Relaxed point defects in SnCd2O4 (Pbam)

Each is one defect in a periodic cell, named by the atoms that it adds and removes. Nearby atoms may have rearranged, and its site needn't be the most stable one. Unless it was free, the lattice is the bulk crystal's, which may come from another functional.

One Cd vacancy (Cd23O48Sn12, net moment 2 μB), relaxed in r2SCAN:
83
Lattice="5.5862 0 9.599 0 0 19.198 -5.5862 -9.9355 0" pbc="T T T"
Sn -2.785 -4.975 3.191
O 0.774 -1.942 3.215
Sn -0.012 -0.043 3.196
O -3.462 -6.898 3.292
O -4.282 -9.553 4.794
Cd -2.443 -8.186 4.821
O -1.47 -5.346 4.82
Cd -0.343 -3.21 4.815
O -3.573 -6.885 6.398
Sn -2.796 -4.982 6.401
O 0.756 -1.922 6.414
Sn -0.003 -0.008 6.396
O -4.286 -9.543 7.991
Cd -2.486 -8.225 7.982
O -1.492 -5.364 8.014
O 1.484 -4.569 8.005
Cd -0.341 -3.218 8.013
Cd 2.442 -1.779 8.006
O 4.286 -0.473 7.979
Cd 0.327 -6.714 8.166
O -0.816 -8.102 9.513
O -3.528 -6.887 9.613
O 3.571 -3.059 9.583
O 0.744 -1.904 9.611
O -4.277 -9.49 11.199
Cd -2.158 -7.789 11.199
O -1.559 -5.384 11.199
O 1.59 -4.451 11.199
Cd -0.31 -3.338 11.199
Cd 2.446 -1.737 11.199
O 4.292 -0.448 11.199
O -3.528 -6.887 12.785
O 3.571 -3.059 12.815
O 0.744 -1.904 12.787
O -0.816 -8.102 12.884
Cd 0.327 -6.714 14.231
O -4.286 -9.543 14.407
Cd -2.486 -8.225 14.416
O -1.492 -5.364 14.384
O 1.484 -4.569 14.392
Cd -0.341 -3.218 14.385
Cd 2.442 -1.779 14.391
O 4.286 -0.473 14.419
O -0.759 -8.025 15.963
O -3.573 -6.885 16
Sn -2.796 -4.982 15.996
O 3.535 -3.064 16.021
O 0.756 -1.922 15.983
Sn -0.003 -0.008 16.001
O -4.282 -9.553 17.604
Cd -2.443 -8.186 17.576
Cd 0.33 -6.724 17.559
O -1.47 -5.346 17.577
O 1.473 -4.587 17.602
Cd -0.343 -3.21 17.583
Cd 2.462 -1.742 17.594
O 4.277 -0.382 17.606
O -3.462 -6.898 19.106
Sn 0.004 -9.917 19.218
O -0.74 -7.995 19.172
Sn -2.785 -4.975 19.207
Sn 2.775 -4.937 19.206
O 3.557 -3.039 19.207
O 0.774 -1.942 19.182
Sn -0.012 -0.043 19.201
O -4.285 -9.606 20.798
Cd -2.609 -8.108 20.798
Cd 0.339 -6.774 20.798
O -1.47 -5.395 20.798
O 1.439 -4.572 20.798
Cd -0.345 -3.213 20.798
Cd 2.482 -1.732 20.798
O 4.247 -0.324 20.798
Sn 0.004 -9.917 22.378
O -0.74 -7.995 22.424
Sn 2.775 -4.937 22.39
O 3.557 -3.039 22.389
Cd 0.33 -6.724 24.037
O 1.473 -4.587 23.994
Cd 2.462 -1.742 24.001
O 4.277 -0.382 23.99
O -0.759 -8.025 25.633
O 3.535 -3.064 25.574
